Relaxed structures from a DFT study of Te on As's site at the Ga core of the 90° Shockley partial in GaAs (F-43m)

They can include metastable forms and reference structures, such as a clean host or a free molecule. Learned potentials proposed many of the starting structures, and made any amorphous part.

The defect in the dipole's cell (As287Ga288Te, net moment 1 μB), relaxed in r2SCAN:
576
Lattice="19.6274 -19.6999 0.0151 21.968 19.6999 -0.0305 0 0 16.0337" pbc="T T T"
As 20.432 -16.822 0.027
Ga 22.718 -15.988 0.024
As 15.679 -13.531 0.02
As 22.623 -13.534 0.013
Ga 18 -12.71 0.018
As 10.985 -10.263 0.035
As 17.969 -10.249 0.012
Ga 20.289 -9.433 0.007
As 20.325 -6.974 0.006
Ga 22.643 -6.152 -0.002
Ga 29.507 -6.2 0.007
Ga 8.58 -6.127 0.033
Ga 15.709 -6.14 0.003
As 36.222 -3.789 -0.01
As 15.852 -3.684 0.008
As 22.766 -3.693 -0.005
As 29.564 -3.744 -0.005
Ga 3.772 -2.865 0.05
Ga 18.208 -2.863 0.003
As 18.54 -0.419 0
As 35.447 2.823 0.015
As 21.146 2.874 -0.007
Ga 23.478 3.707 -0.012
Ga 37.756 3.708 0.003
Ga 16.648 3.757 -0.004
As 30.604 6.097 0.025
As 16.712 6.191 0
As 23.583 6.162 -0.005
Ga 32.942 6.946 0.006
Ga 19.005 6.996 -0.005
Ga 25.914 6.969 -0.001
As 19.019 9.441 0.001
As 25.944 9.432 0
Ga 14.43 10.211 0.017
Ga 28.27 10.247 0.012
Ga 21.317 10.262 -0.004
As 21.275 12.715 -0.002
As 28.238 12.716 0.006
Ga 16.685 13.472 -0.01
Ga 23.575 13.538 -0.001
As 23.45 15.992 0
Ga 18.843 16.802 -0.009
As 8.503 -3.664 0.058
As 3.455 -0.412 0.105
Ga 1.121 0.422 0.056
Ga 7.912 0.424 0.083
Ga 30.597 3.608 0.066
As 14.402 12.647 0.054
Ga 31.877 -3.016 0.185
Ga 13.897 0.625 0.268
As 32.436 -0.627 0.68
Ga 11.656 0.617 1.305
As 34.708 -0.612 1.765
Ga 12.177 -6.049 1.948
As 12.242 -3.566 1.854
As 28.775 -0.475 1.917
Ga 24.331 0.425 1.923
As 10.975 2.934 1.895
Ga 8.705 7.013 1.943
As 16.98 -16.817 2.028
Ga 19.281 -15.985 2.029
As 19.168 -13.532 2.02
As 26.046 -13.501 1.99
Ga 14.47 -12.748 2.024
Ga 21.473 -12.713 2.014
As 14.466 -10.262 2.016
As 21.438 -10.259 2.008
As 28.306 -10.258 1.984
Ga 30.615 -9.507 1.995
Ga 9.815 -9.394 2.035
Ga 16.801 -9.434 2.018
Ga 23.741 -9.433 2.004
As 30.604 -7.083 1.998
As 16.841 -6.965 2.022
As 23.769 -6.982 2
As 9.828 -6.898 2.024
Ga 19.179 -6.151 2.011
Ga 26.074 -6.175 1.993
As 5.017 -3.671 2.041
As 19.313 -3.691 2.017
As 26.166 -3.719 1.985
Ga 35.1 -3.03 2.01
Ga 21.649 -2.857 1.996
Ga 28.47 -2.933 1.994
Ga 14.692 -2.8 1.979
As 21.975 -0.409 1.979
Ga 17.507 0.418 2.029
Ga 39.263 0.429 2
As 4.239 2.876 2.009
As 17.721 2.874 2
As 24.641 2.872 1.98
Ga 34.154 3.563 2.014
Ga 20.025 3.703 2
Ga 27.016 3.661 1.988
Ga 6.49 3.762 1.97
Ga 13.217 3.826 1.966
As 27.091 6.134 1.996
As 34.102 6.067 2.003
As 13.273 6.242 1.997
As 20.128 6.158 2
Ga 29.439 6.937 2.034
Ga 15.577 6.99 2.005
Ga 22.438 6.986 2.001
As 15.58 9.423 2.018
As 22.47 9.444 2.003
As 29.462 9.428 2.015
Ga 17.867 10.247 2.007
Ga 24.784 10.267 2.004
As 17.823 12.693 2.01
As 24.755 12.728 2.004
Ga 20.108 13.525 2.003
Ga 27.069 13.568 2.014
As 19.989 15.977 2
Ga 22.263 16.818 2
As 21.953 19.275 2.006
Ga 32.889 -6.304 2.101
Ga 7.334 -2.786 2.096
As 15.216 -0.393 2.058
Ga 4.651 0.431 2.085
As 31.706 2.765 2.119
As 32.851 -3.877 2.21
As 7.034 -0.333 2.218
Ga 31.027 0.382 2.394
As 11.761 -0.356 3.634
Ga 11.196 -2.741 3.916
As 38.066 -0.43 3.941
Ga 27.652 0.393 3.891
Ga 35.677 0.402 3.932
Ga 9.861 3.806 3.925
As 9.848 6.235 3.939
As 20.436 -16.823 4.031
Ga 22.726 -15.993 4.029
As 15.673 -13.545 4.024
As 22.616 -13.543 4.018
Ga 17.995 -12.721 4.021
Ga 24.906 -12.719 4.009
As 10.981 -10.264 4.031
As 17.97 -10.261 4.016
As 24.863 -10.275 4.006
Ga 27.159 -9.479 3.993
Ga 13.304 -9.388 4.01
Ga 20.289 -9.442 4.012
As 20.327 -6.985 4.008
As 27.155 -7.047 3.998
As 13.323 -6.896 3.987
Ga 29.464 -6.336 4.001
Ga 22.64 -6.156 4.002
Ga 15.682 -6.107 4.021
Ga 8.668 -6.003 4.034
As 29.455 -3.923 3.982
As 36.213 -3.759 4.046
As 22.762 -3.701 3.994
As 15.78 -3.64 4.029
As 8.702 -3.495 4.04
Ga 3.769 -2.874 4.029
Ga 25.075 -2.878 3.986
Ga 18.166 -2.845 4.014
As 3.437 -0.42 4.029
As 25.348 -0.425 3.963
Ga 1.115 0.422 4.015
Ga 14.061 0.404 4.044
Ga 20.878 0.423 4.016
As 28.153 2.821 4.014
As 14.29 2.875 3.954
As 21.16 2.874 3.998
As 35.411 2.85 4.006
As 7.577 3.002 3.993
Ga 16.586 3.69 3.998
Ga 23.493 3.701 3.99
Ga 37.746 3.694 3.992
As 16.683 6.144 4.008
As 23.599 6.163 3.998
Ga 32.941 6.938 4.013
Ga 12.139 7.02 3.998
Ga 18.982 6.968 4.004
Ga 25.93 6.981 3.999
As 12.128 9.444 4.003
As 19.007 9.42 4.008
As 25.969 9.453 4.002
Ga 14.437 10.197 4.031
Ga 21.305 10.252 4.007
Ga 28.299 10.295 4.011
As 21.263 12.707 4.007
As 28.304 12.782 4.004
Ga 16.678 13.493 4.022
Ga 23.562 13.532 4.003
As 23.444 15.986 3.999
Ga 18.829 16.818 3.995
As 18.529 -0.403 4.07
Ga 30.573 3.609 4.116
As 30.596 6.096 4.064
As 14.416 12.622 4.069
Ga 31.668 -3.05 4.209
Ga 8.075 0.616 4.297
As 31.145 -0.644 4.682
Ga 10.314 0.609 5.324
As 28.858 -0.635 5.744
As 10.947 2.928 5.905
As 16.952 -16.825 6.032
Ga 19.262 -15.998 6.031
As 19.156 -13.542 6.029
As 26.043 -13.501 6.025
Ga 14.505 -12.708 6.028
Ga 21.463 -12.724 6.023
As 21.427 -10.269 6.019
As 28.306 -10.262 5.997
As 14.484 -10.236 6.009
Ga 30.607 -9.483 6.022
Ga 9.817 -9.401 6.034
Ga 16.816 -9.426 6.018
Ga 23.729 -9.447 6.009
As 30.596 -7.059 6.029
As 16.855 -6.965 6.009
As 23.751 -6.998 6.009
As 9.828 -6.905 6.032
Ga 19.19 -6.152 6.011
Ga 26.055 -6.207 6.003
Ga 12.175 -6.051 6.011
As 26.119 -3.761 5.998
As 4.991 -3.7 6.019
As 19.325 -3.697 6
As 12.231 -3.561 6.008
Ga 28.418 -3.038 5.969
Ga 21.66 -2.864 6.001
Ga 35.05 -2.921 6.034
Ga 7.293 -2.805 6
As 34.745 -0.463 5.982
As 21.99 -0.417 6.01
Ga 24.309 0.434 5.988
Ga 39.226 0.416 5.964
As 4.233 2.88 6.021
As 17.702 2.87 6.007
As 24.626 2.879 6.002
Ga 13.238 3.721 5.966
Ga 20.02 3.691 6
Ga 26.985 3.69 5.995
Ga 34.231 3.677 6.047
Ga 6.495 3.762 6.018
As 20.125 6.15 6.006
As 34.154 6.144 6.015
As 13.259 6.168 5.987
As 27.081 6.153 6.01
Ga 8.708 7.003 5.96
Ga 15.557 6.966 6.013
Ga 22.437 6.975 6.001
Ga 29.425 6.963 6.045
As 15.572 9.406 6.034
As 22.467 9.433 6.006
As 29.457 9.444 6.022
Ga 17.863 10.234 6.012
Ga 24.781 10.253 6.005
As 17.825 12.68 6.018
As 24.745 12.713 6.002
Ga 20.104 13.534 6.007
Ga 27.056 13.546 5.996
As 19.988 15.989 6.002
Ga 22.265 16.828 5.996
As 21.96 19.287 5.982
Ga 32.89 -6.286 6.079
As 32.845 -3.862 6.15
Ga 14.649 -2.774 6.055
As 6.748 -0.397 6.097
Ga 4.466 0.419 6.061
Ga 17.337 0.426 6.066
As 31.898 2.828 6.124
As 14.943 -0.327 6.191
Ga 32.465 0.43 6.408
As 10.199 -0.373 7.638
Ga 10.815 -2.751 7.904
As 25.504 -0.426 7.928
Ga 27.901 0.404 7.879
Ga 9.879 3.781 7.923
As 20.425 -16.825 8.037
Ga 22.712 -15.993 8.03
As 15.676 -13.537 8.036
As 22.618 -13.539 8.027
Ga 17.995 -12.713 8.035
Ga 24.9 -12.686 8.018
As 10.986 -10.268 8.035
As 17.967 -10.251 8.028
As 24.87 -10.245 8.016
Ga 27.173 -9.45 8.001
Ga 13.317 -9.422 8.019
Ga 20.287 -9.435 8.024
As 20.323 -6.976 8.021
As 27.182 -7.01 8.01
As 13.358 -6.946 7.99
Ga 22.641 -6.154 8.015
Ga 29.482 -6.228 8.027
Ga 8.581 -6.127 8.029
Ga 15.71 -6.141 8.017
As 29.516 -3.788 8.011
As 36.2 -3.763 8.026
As 8.504 -3.663 8.009
As 15.856 -3.684 7.996
As 22.764 -3.694 8.011
Ga 3.774 -2.863 8.019
Ga 18.212 -2.864 8.009
Ga 25.084 -2.867 8.001
As 18.544 -0.42 8.011
As 38.194 -0.432 7.997
Ga 1.099 0.418 8.046
Ga 20.865 0.424 7.994
Ga 35.867 0.354 8.002
As 28.191 2.847 7.974
As 35.437 2.814 8.032
As 7.633 2.894 7.998
As 21.148 2.873 8.007
As 14.369 3.01 8.003
Ga 23.48 3.704 8.005
Ga 37.741 3.701 8.019
Ga 16.652 3.76 8.012
As 30.604 6.096 8.043
As 9.844 6.211 7.959
As 16.714 6.193 8.018
As 23.585 6.16 8.011
Ga 32.944 6.939 8.023
Ga 12.141 6.988 7.988
Ga 19.007 6.998 8.011
Ga 25.916 6.968 8.015
As 12.133 9.416 7.998
As 19.02 9.443 8.017
As 25.946 9.431 8.015
Ga 14.427 10.218 8.036
Ga 28.271 10.247 8.026
Ga 21.317 10.266 8.01
As 21.273 12.719 8.01
As 28.24 12.716 8.007
Ga 16.671 13.496 8.015
Ga 23.573 13.541 8.005
As 23.451 15.995 7.998
Ga 18.826 16.81 8.008
As 3.441 -0.412 8.097
Ga 7.91 0.423 8.063
Ga 30.596 3.606 8.09
As 14.395 12.654 8.077
Ga 31.8 -3.01 8.178
Ga 13.912 0.628 8.274
As 32.282 -0.659 8.578
Ga 11.667 0.632 9.291
As 12.294 -3.575 9.825
Ga 7.224 -2.73 9.922
As 34.676 -0.522 9.93
Ga 24.333 0.421 9.942
As 10.978 2.939 9.909
As 16.975 -16.821 10.043
Ga 19.274 -15.988 10.042
As 19.167 -13.534 10.036
As 26.047 -13.507 10.007
Ga 14.469 -12.753 10.042
Ga 21.471 -12.715 10.03
As 14.468 -10.266 10.03
As 21.436 -10.261 10.025
As 28.307 -10.258 10.001
Ga 30.617 -9.502 10.013
Ga 9.823 -9.423 10.041
Ga 16.802 -9.435 10.035
Ga 23.738 -9.436 10.023
As 30.607 -7.078 10.016
As 16.844 -6.965 10.036
As 23.763 -6.985 10.019
As 9.844 -6.924 10.01
Ga 19.182 -6.151 10.027
Ga 26.068 -6.179 10.012
Ga 12.199 -6.061 9.968
As 4.97 -3.683 10.039
As 19.313 -3.691 10.029
As 26.156 -3.725 10.009
Ga 21.65 -2.857 10.013
Ga 28.458 -2.938 10.014
Ga 35.1 -2.92 10.041
Ga 14.738 -2.8 9.979
As 28.75 -0.481 9.961
As 21.976 -0.409 9.996
Ga 17.518 0.421 10.041
Ga 39.274 0.422 10.01
As 4.232 2.884 10.021
As 17.726 2.876 10.016
As 24.642 2.869 9.998
Ga 34.168 3.548 10.043
Ga 20.029 3.704 10.015
Ga 27.017 3.658 10.006
Ga 6.49 3.754 9.98
Ga 13.22 3.831 9.979
As 27.091 6.13 10.013
As 34.104 6.058 10.022
As 13.274 6.246 10.013
As 20.13 6.158 10.015
Ga 8.704 7.013 9.96
Ga 15.578 6.995 10.021
Ga 22.439 6.986 10.015
As 15.579 9.428 10.035
As 22.469 9.444 10.017
As 29.462 9.419 10.03
Ga 17.867 10.253 10.021
Ga 24.782 10.264 10.016
As 17.824 12.698 10.022
As 24.751 12.727 10.015
Ga 20.108 13.53 10.015
Ga 27.067 13.554 10.006
As 19.993 15.979 10.007
Ga 22.268 16.819 10.003
As 21.964 19.275 10.011
Ga 32.885 -6.261 10.117
As 15.228 -0.387 10.07
Ga 4.625 0.441 10.082
As 31.716 2.746 10.133
Ga 29.441 6.927 10.054
As 32.855 -3.834 10.201
As 7.016 -0.303 10.208
Ga 31.023 0.359 10.375
As 11.798 -0.291 11.647
Ga 11.508 -2.675 11.928
Ga 27.635 0.397 11.92
Ga 35.822 0.4 11.909
Ga 9.859 3.801 11.94
As 20.433 -16.822 12.046
Ga 22.721 -15.989 12.045
As 15.683 -13.539 12.042
As 22.616 -13.541 12.035
Ga 18 -12.716 12.038
Ga 24.908 -12.722 12.025
As 10.984 -10.272 12.048
As 17.973 -10.257 12.034
As 24.865 -10.276 12.023
Ga 27.16 -9.477 12.01
Ga 13.308 -9.4 12.027
Ga 20.291 -9.439 12.03
As 20.327 -6.982 12.027
As 27.157 -7.046 12.015
As 13.336 -6.905 12.003
Ga 29.466 -6.329 12.016
Ga 8.665 -6.217 12.048
Ga 22.64 -6.154 12.022
Ga 15.694 -6.107 12.038
As 29.463 -3.917 12
As 36.231 -3.752 12.04
As 22.759 -3.7 12.017
As 15.793 -3.64 12.046
Ga 3.756 -2.859 12.042
Ga 25.073 -2.879 12.01
Ga 18.176 -2.844 12.031
As 3.443 -0.409 12.044
As 25.337 -0.426 11.99
As 38.178 -0.426 12.007
Ga 1.12 0.424 12.026
Ga 20.878 0.423 12.032
As 28.153 2.82 12.034
As 35.437 2.845 12.037
As 14.302 2.896 11.97
As 21.159 2.874 12.015
As 7.576 2.987 12.008
Ga 16.598 3.7 12.015
Ga 23.492 3.699 12.006
Ga 37.753 3.702 12.013
As 9.848 6.231 11.956
As 16.687 6.151 12.023
As 23.595 6.16 12.013
Ga 32.944 6.93 12.029
Ga 12.139 7.021 12.016
Ga 18.986 6.971 12.019
Ga 25.926 6.973 12.014
As 12.129 9.446 12.02
As 19.01 9.422 12.02
As 25.958 9.444 12.017
Ga 14.436 10.21 12.045
Ga 21.307 10.254 12.021
Ga 28.289 10.264 12.028
As 21.266 12.708 12.02
As 28.269 12.753 12.02
Ga 16.683 13.503 12.033
Ga 23.565 13.533 12.018
As 23.441 15.987 12.012
Ga 18.854 16.82 12.016
Te 8.717 -3.477 12.064
As 18.53 -0.402 12.087
Ga 14.102 0.436 12.062
Ga 30.583 3.586 12.128
As 30.601 6.081 12.083
As 14.417 12.638 12.077
Ga 31.68 -3.04 12.212
Ga 8.086 0.598 12.309
As 31.177 -0.637 12.722
Ga 10.32 0.598 13.361
As 28.874 -0.621 13.76
As 34.827 -0.465 13.946
As 10.943 2.926 13.922
As 19.163 -13.537 14.047
As 26.046 -13.506 14.041
Ga 14.509 -12.706 14.043
Ga 21.468 -12.719 14.042
As 21.432 -10.264 14.037
As 28.31 -10.259 14.013
As 14.486 -10.236 14.03
Ga 30.611 -9.477 14.04
Ga 16.818 -9.425 14.036
Ga 23.734 -9.442 14.025
As 16.857 -6.964 14.029
As 23.757 -6.993 14.026
As 30.605 -7.05 14.044
Ga 19.191 -6.151 14.03
Ga 26.062 -6.201 14.021
Ga 12.195 -6.063 14.024
As 26.134 -3.755 14.018
As 19.321 -3.696 14.025
Ga 28.435 -3.021 13.984
Ga 21.655 -2.863 14.022
Ga 35.086 -2.928 14.03
As 21.982 -0.416 14.03
Ga 24.297 0.437 14.009
Ga 39.309 0.425 13.998
As 4.227 2.889 14.04
As 17.704 2.872 14.025
As 24.623 2.881 14.019
Ga 13.237 3.719 13.987
Ga 20.021 3.692 14.017
Ga 26.983 3.692 14.009
Ga 6.497 3.754 14.038
As 34.156 6.149 14.036
As 13.258 6.166 14.004
As 20.124 6.151 14.022
As 27.078 6.154 14.027
Ga 8.71 7.004 13.977
Ga 15.556 6.967 14.028
Ga 22.436 6.975 14.018
As 15.572 9.408 14.045
As 22.465 9.433 14.023
As 29.456 9.437 14.041
Ga 17.866 10.23 14.026
Ga 24.779 10.249 14.024
As 17.834 12.674 14.024
As 24.741 12.709 14.021
Ga 20.113 13.528 14.026
Ga 27.054 13.529 14.035
As 20.004 15.982 14.021
Ga 22.281 16.826 14.024
As 22.018 19.287 14.022
As 16.966 -16.823 14.054
Ga 19.27 -15.992 14.053
Ga 9.823 -9.426 14.06
As 9.844 -6.928 14.079
Ga 32.901 -6.277 14.094
As 4.934 -3.715 14.054
As 12.277 -3.568 14.065
Ga 14.69 -2.77 14.088
As 6.737 -0.356 14.135
Ga 4.446 0.432 14.091
Ga 17.342 0.428 14.086
As 31.919 2.813 14.15
Ga 34.248 3.683 14.056
Ga 29.425 6.955 14.059
As 32.87 -3.846 14.157
Ga 7.166 -2.754 14.222
As 14.948 -0.32 14.214
Ga 32.582 0.427 14.419
As 10.197 -0.379 15.664
Ga 10.814 -2.755 15.944
As 25.499 -0.422 15.943
Ga 27.894 0.411 15.884
Ga 35.93 0.381 15.926
Ga 9.88 3.779 15.944
Ga 24.906 -12.679 16.034
As 24.879 -10.236 16.031
Ga 13.317 -9.421 16.037
Ga 27.184 -9.437 16.017
As 27.202 -6.99 16.026
As 13.358 -6.944 16.015
Ga 25.086 -2.863 16.015
As 38.234 -0.434 16.009
Ga 20.859 0.426 16.015
As 7.633 2.894 16.025
As 28.19 2.851 15.988
As 14.365 3.005 16.022
As 9.844 6.21 15.976
Ga 12.142 6.986 16.006
As 12.134 9.414 16.014
